Relaxed structures: P63/mmc WSe2(0001) on P-3m1 AgScSe2(10-10)

8 cells of WSe2(0001) on 3 of AgScSe2(10-10), with [11-20] along [0001]; the film is strained by +2.0% and −0.1% in the plane and −0.1% along its normal. The learned potential PET-MAD placed the film on the substrate, for up to three pairs of terminations. DFT then relaxed up to 6 Å on each side of the interface, with the rest of the substrate held and the rest of the film rigid, and the same atoms of each slab alone.

The interface (21 Ag, 21 Sc, 106 Se and 32 W atoms), relaxed in r2SCAN+rVV10:
180
Lattice="0 6.591 0 -11.6552 0 0 0 0 64" pbc="T T F"
Se -9.712 1.601 7.698
Se -5.827 1.601 7.698
Se -1.942 1.601 7.698
Sc -7.771 2.927 8.881
Sc -3.886 2.927 8.881
Sc -0.001 2.927 8.881
Ag -7.774 6.527 8.938
Ag -3.889 6.527 8.938
Ag -0.004 6.527 8.938
Se -9.715 4.685 9.792
Se -5.83 4.685 9.792
Se -1.944 4.685 9.792
Se -7.77 1.694 11.177
Se -3.885 1.694 11.177
Se 0 1.694 11.177
Ag -9.715 6.482 12.116
Ag -5.83 6.482 12.116
Ag -1.945 6.482 12.116
Sc -9.713 3.292 12.177
Sc -5.828 3.292 12.177
Sc -1.943 3.292 12.177
Se -7.77 4.833 13.289
Se -3.885 4.833 13.289
Se 0 4.833 13.289
Se -9.713 1.758 14.411
Se -5.828 1.758 14.411
Se -1.942 1.758 14.411
Ag -7.77 0 15.532
Ag -3.885 0 15.532
Ag 0 0 15.532
Sc -7.77 3.295 15.532
Sc -3.885 3.295 15.532
Sc 0 3.295 15.532
Se -9.713 4.833 16.654
Se -5.828 4.833 16.654
Se -1.942 4.833 16.654
Se -7.77 1.758 17.775
Se -3.885 1.758 17.775
Se 0 1.758 17.775
Ag -9.713 0 18.897
Ag -5.828 0 18.897
Ag -1.942 0 18.897
Sc -9.713 3.295 18.897
Sc -5.828 3.295 18.897
Sc -1.942 3.295 18.897
Se -7.77 4.833 20.018
Se -3.885 4.833 20.018
Se 0 4.833 20.018
Se -9.713 1.758 21.14
Se -5.828 1.758 21.14
Se -1.942 1.758 21.14
Ag -7.77 0 22.262
Ag -3.885 0 22.262
Ag 0 0 22.262
Sc -7.77 3.295 22.262
Sc -3.885 3.295 22.262
Sc 0 3.295 22.262
Se -9.713 4.833 23.383
Se -5.828 4.833 23.383
Se -1.942 4.833 23.383
Se -7.77 1.758 24.505
Se -3.885 1.758 24.505
Se 0 1.758 24.505
Sc -9.713 3.312 25.589
Sc -5.828 3.312 25.59
Sc -1.942 3.312 25.589
Ag -9.714 0.126 25.745
Ag -5.829 0.126 25.746
Ag -1.941 0.133 25.759
Se -7.772 4.905 26.589
Se -3.883 4.91 26.596
Se -0.001 4.909 26.602
Se -9.72 1.901 27.992
Se -5.827 1.905 27.991
Se -1.943 1.896 27.997
Ag -7.786 0.132 28.89
Ag -3.862 0.123 28.932
Sc -11.646 3.657 28.873
Sc -7.773 3.666 28.877
Sc -3.897 3.663 28.871
Ag -0.018 0.117 28.953
Se -9.706 5.028 30.001
Se -1.941 4.976 30.022
Se -5.843 5.051 29.969
Se -10.919 1.318 33.21
Se -5.069 1.318 33.217
Se -7.987 2.967 33.199
Se -2.174 2.962 33.24
Se -10.932 4.612 33.232
Se -5.052 4.61 33.248
Se -7.984 6.264 33.201
Se -2.175 6.275 33.251
W -8.971 1.318 34.856
W -3.149 1.322 34.903
W -6.056 2.964 34.873
W -0.234 2.962 34.886
W -8.975 4.616 34.852
W -3.135 4.616 34.902
W -6.056 6.261 34.872
W -0.234 6.266 34.885
Se -10.894 1.318 36.529
Se -5.094 1.318 36.537
Se -8 2.969 36.511
Se -10.898 4.614 36.529
Se -5.087 4.613 36.538
Se -7.998 6.26 36.513
Se -2.16 2.965 36.554
Se -2.16 6.267 36.555
Se -8.983 1.319 39.777
Se -3.156 1.319 39.777
Se -6.069 2.967 39.777
Se -0.242 2.967 39.777
Se -8.983 4.615 39.777
Se -3.156 4.615 39.777
Se -6.069 6.263 39.777
Se -0.242 6.263 39.777
W -10.919 1.32 41.433
W -5.091 1.32 41.433
W -8.005 2.968 41.433
W -2.178 2.968 41.433
W -10.919 4.616 41.433
W -5.091 4.616 41.433
W -8.005 6.263 41.433
W -2.178 6.263 41.433
Se -8.983 1.32 43.09
Se -3.156 1.32 43.09
Se -6.069 2.968 43.09
Se -0.242 2.968 43.09
Se -8.983 4.616 43.09
Se -3.156 4.616 43.09
Se -6.069 6.264 43.09
Se -0.242 6.264 43.09
Se -10.919 1.32 46.313
Se -5.091 1.32 46.313
Se -8.005 2.968 46.313
Se -2.177 2.968 46.313
Se -10.919 4.616 46.313
Se -5.091 4.616 46.313
Se -8.005 6.264 46.313
Se -2.177 6.264 46.313
W -8.983 1.32 47.968
W -3.155 1.32 47.968
W -6.069 2.967 47.968
W -0.241 2.967 47.968
W -8.983 4.615 47.968
W -3.155 4.615 47.968
W -6.069 6.263 47.968
W -0.241 6.263 47.968
Se -10.918 1.319 49.625
Se -5.091 1.319 49.625
Se -8.005 2.967 49.625
Se -2.177 2.967 49.625
Se -10.918 4.615 49.625
Se -5.091 4.615 49.625
Se -8.005 6.263 49.625
Se -2.177 6.263 49.625
Se -8.993 1.317 52.949
Se -3.166 1.317 52.949
Se -6.08 2.964 52.949
Se -0.252 2.964 52.949
Se -8.993 4.612 52.949
Se -3.166 4.612 52.949
Se -6.08 6.26 52.949
Se -0.252 6.26 52.949
W -10.93 1.318 54.599
W -5.102 1.318 54.599
W -8.016 2.966 54.599
W -2.188 2.966 54.599
W -10.93 4.613 54.599
W -5.102 4.613 54.599
W -8.016 6.261 54.599
W -2.188 6.261 54.599
Se -8.991 1.318 56.252
Se -3.163 1.318 56.252
Se -6.077 2.966 56.252
Se -0.249 2.966 56.252
Se -8.991 4.614 56.252
Se -3.163 4.614 56.252
Se -6.077 6.261 56.252
Se -0.249 6.261 56.252

The strained slab of P63/mmc WSe2(0001) alone (64 Se and 32 W atoms), relaxed in r2SCAN+rVV10:
96
Lattice="0 6.591 0 -11.6552 0 0 0 0 38.4" pbc="T T F"
Se -10.924 1.313 7.671
Se -5.096 1.313 7.671
Se -8.01 2.961 7.671
Se -2.183 2.961 7.671
Se -10.924 4.609 7.671
Se -5.096 4.609 7.671
Se -8.01 6.257 7.671
Se -2.182 6.257 7.671
W -8.988 1.313 9.325
W -3.161 1.313 9.325
W -6.075 2.961 9.325
W -0.247 2.961 9.325
W -8.988 4.609 9.325
W -3.161 4.609 9.325
W -6.075 6.257 9.325
W -0.247 6.257 9.325
Se -10.924 1.314 10.981
Se -5.096 1.314 10.981
Se -8.01 2.961 10.981
Se -2.182 2.962 10.981
Se -10.924 4.609 10.981
Se -5.096 4.609 10.981
Se -8.01 6.257 10.981
Se -2.183 6.256 10.981
Se -9.031 1.306 14.275
Se -3.203 1.306 14.275
Se -6.117 2.954 14.275
Se -0.289 2.954 14.275
Se -9.031 4.601 14.275
Se -3.203 4.601 14.275
Se -6.117 6.249 14.275
Se -0.289 6.249 14.275
W -10.967 1.307 15.931
W -5.139 1.307 15.931
W -8.053 2.954 15.931
W -2.225 2.954 15.931
W -10.967 4.602 15.931
W -5.139 4.602 15.931
W -8.053 6.25 15.931
W -2.225 6.25 15.931
Se -9.031 1.307 17.588
Se -3.203 1.307 17.588
Se -6.117 2.955 17.588
Se -0.289 2.955 17.588
Se -9.031 4.602 17.588
Se -3.203 4.602 17.588
Se -6.117 6.25 17.588
Se -0.289 6.25 17.588
Se -10.966 1.307 20.81
Se -5.138 1.307 20.81
Se -8.052 2.955 20.81
Se -2.225 2.955 20.81
Se -10.966 4.602 20.81
Se -5.138 4.602 20.81
Se -8.052 6.25 20.81
Se -2.225 6.25 20.81
W -9.03 1.306 22.466
W -3.203 1.306 22.466
W -6.117 2.954 22.466
W -0.289 2.954 22.466
W -9.03 4.602 22.466
W -3.203 4.602 22.466
W -6.117 6.249 22.466
W -0.289 6.249 22.466
Se -10.966 1.306 24.123
Se -5.138 1.306 24.123
Se -8.052 2.954 24.123
Se -2.225 2.954 24.123
Se -10.966 4.601 24.123
Se -5.138 4.601 24.123
Se -8.052 6.249 24.123
Se -2.225 6.249 24.123
Se -9.041 1.303 27.447
Se -3.213 1.303 27.447
Se -6.127 2.951 27.447
Se -0.3 2.951 27.447
Se -9.041 4.599 27.447
Se -3.213 4.599 27.447
Se -6.127 6.247 27.447
Se -0.3 6.247 27.447
W -10.977 1.304 29.096
W -5.15 1.304 29.096
W -8.063 2.952 29.096
W -2.236 2.952 29.096
W -10.977 4.6 29.096
W -5.15 4.6 29.096
W -8.063 6.248 29.096
W -2.236 6.248 29.096
Se -9.038 1.305 30.749
Se -3.211 1.305 30.749
Se -6.125 2.952 30.749
Se -0.297 2.952 30.749
Se -9.038 4.6 30.749
Se -3.211 4.6 30.749
Se -6.125 6.248 30.749
Se -0.297 6.248 30.749
